Relaxed structures: Sr0.5Pb0.5Hf0.5Sn0.5O3/SrHf0.5Ti0.5O3 on Sr0.5Pb0.5Hf0.5Sn0.5O3(001)

Each layer is strained to the substrate's lattice, and an alloy is one ordered cell. In a superlattice, the layers' middles were held while the interfaces relaxed.

Bulk Sr0.5Pb0.5Hf0.5Sn0.5O3, strained in its (001) plane, started from a⁻a⁻c⁻ tilts (Sr0.5Pb0.5Hf0.5Sn0.5O3), relaxed in r2SCAN:
{"group": "P-1", "cell": {"a": 5.769, "b": 5.769, "c": 8.15, "alpha": 90.02, "beta": 90.05, "gamma": 90.0}, "sites": [["Hf", "1a", 0, 0, 0], ["Hf", "1h", 0.5, 0.5, 0.5], ["O", "2i", 0.0109, 0.0641, 0.2508], ["O", "2i", 0.2191, 0.7204, 0.4695], ["O", "2i", 0.2197, 0.7175, 0.0298], ["O", "2i", 0.2727, 0.2256, 0.5372], ["O", "2i", 0.2749, 0.227, 0.9621], ["O", "2i", 0.4939, 0.5627, 0.7509], ["Pb", "2i", 0.4866, 0.9921, 0.2504], ["Sn", "1b", 0, 0, 0.5], ["Sn", "1e", 0.5, 0.5, 0], ["Sr", "2i", 0.0201, 0.4959, 0.7503]]}

Bulk SrHf0.5Ti0.5O3, strained in its (001) plane, started from a⁻a⁻c⁻ tilts (SrHf0.5Ti0.5O3), relaxed in r2SCAN:
{"group": "P-1", "cell": {"a": 5.674, "b": 5.675, "c": 5.675, "alpha": 91.92, "beta": 118.89, "gamma": 118.89}, "sites": [["Hf", "1a", 0, 0, 0], ["O", "2i", 0.0002, 0.2839, 0.7723], ["O", "2i", 0.0574, 0.259, 0.3135], ["O", "2i", 0.4884, 0.774, 0.7727], ["Sr", "2i", 0.4972, 0.7499, 0.2476], ["Ti", "1g", 0, 0.5, 0.5]]}

A superlattice of the two layers (12 Hf, 72 O, 6 Pb, 5 Sn, 18 Sr and 7 Ti atoms), relaxed in r2SCAN:
120
Lattice="5.769 0 0 0 5.769 0 -0.0077 -0.0178 48.0542" pbc="T T T"
Ti 2.806 2.863 0.028
Hf 0 5.758 0.042
O 4.28 1.427 0.232
O 4.355 4.264 0.252
O 2.654 2.893 1.97
Pb 5.532 2.852 1.982
Sr 2.897 5.704 1.991
O 0.374 0.031 2.054
O 4.192 1.31 3.787
O 4.418 4.24 3.758
Sn 5.763 0.003 4.071
Hf 2.852 2.892 4.057
O 1.581 4.481 4.319
O 1.334 1.538 4.381
Sr 2.853 0.104 6.106
O 3.247 2.847 6.11
Pb 0.031 2.932 6.099
O 5.39 5.722 6.102
O 1.305 1.581 7.841
O 1.628 4.497 7.909
Sn 2.881 2.878 8.15
Hf 5.766 5.763 8.15
O 4.135 1.259 8.391
O 4.457 4.175 8.46
O 0.365 0.054 10.194
Pb 5.719 2.802 10.191
O 2.52 2.91 10.18
Sr 2.904 5.646 10.185
O 4.464 4.186 11.921
O 4.151 1.254 11.978
Hf 2.88 2.875 12.225
Sn 5.764 5.759 12.225
O 1.296 1.564 12.53
O 1.608 4.496 12.473
Sr 2.855 0.104 14.266
O 3.24 2.84 14.27
Pb 0.04 2.948 14.259
O 5.394 5.695 14.256
O 1.302 1.577 15.993
O 1.629 4.491 16.054
Sn 2.881 2.872 16.303
Hf -0.003 5.757 16.299
O 4.133 1.25 16.544
O 4.46 4.165 16.611
O 0.377 0.03 18.339
Pb 5.729 2.809 18.343
O 2.51 2.905 18.333
Sr 2.907 5.642 18.337
O 4.186 1.273 20.11
O 4.423 4.216 20.054
Hf 2.91 2.857 20.379
Sn -0.001 5.745 20.363
O 1.348 1.505 20.679
O 1.566 4.436 20.65
Sr 2.864 0.043 22.437
Pb 0.222 2.889 22.444
O 5.381 5.726 22.372
O 3.116 2.853 22.458
O 1.401 1.489 24.165
O 1.489 4.328 24.184
Ti 2.955 2.883 24.391
Hf 5.761 5.755 24.378
O 4.21 1.417 24.632
O 4.275 4.255 24.656
O 2.54 2.861 26.299
O 0.295 0.002 26.416
Sr 0 2.845 26.364
Sr 2.872 5.74 26.382
O 4.346 1.388 28.113
O 4.356 4.334 28.105
Hf 2.879 2.86 28.327
Ti 5.757 5.744 28.331
O 1.399 4.346 28.546
O 1.394 1.394 28.557
O 5.436 5.747 30.243
Sr 0.005 2.866 30.301
Sr 2.859 5.749 30.306
O 3.195 2.871 30.362
O 1.47 1.454 32.049
O 1.467 4.275 32.049
Ti 2.876 2.867 32.275
Hf 5.76 5.751 32.275
O 4.285 1.458 32.501
O 4.281 4.279 32.501
O 2.553 2.866 34.188
Sr 5.746 2.868 34.248
Sr 2.891 5.753 34.247
O 0.315 5.751 34.307
O 4.355 1.395 35.993
O 4.352 4.342 35.993
Hf 2.876 2.867 36.22
Ti 5.761 5.751 36.22
O 1.401 1.391 36.446
O 1.397 4.339 36.446
O 5.437 5.752 38.132
Sr 0.007 2.865 38.192
Sr 2.861 5.75 38.193
O 3.2 2.867 38.252
O 1.476 1.45 39.945
O 1.465 4.271 39.949
Hf -0.005 -0.015 40.171
Ti 2.88 2.869 40.173
O 4.291 1.461 40.395
O 4.279 4.282 40.397
Sr 2.897 -0.009 42.147
O 2.564 2.857 42.091
Sr 5.749 2.874 42.152
O 0.311 5.751 42.209
O 4.365 1.398 43.917
O 4.348 4.35 43.906
Ti -0.001 -0.016 44.13
Hf 2.876 2.869 44.133
O 1.394 4.331 44.343
O 1.41 1.384 44.352
Sr 5.752 2.873 46.103
Sr 2.88 5.75 46.084
O 5.465 5.734 46.051
O 3.207 2.874 46.166
O 1.485 1.469 47.82
O 1.54 4.307 47.846
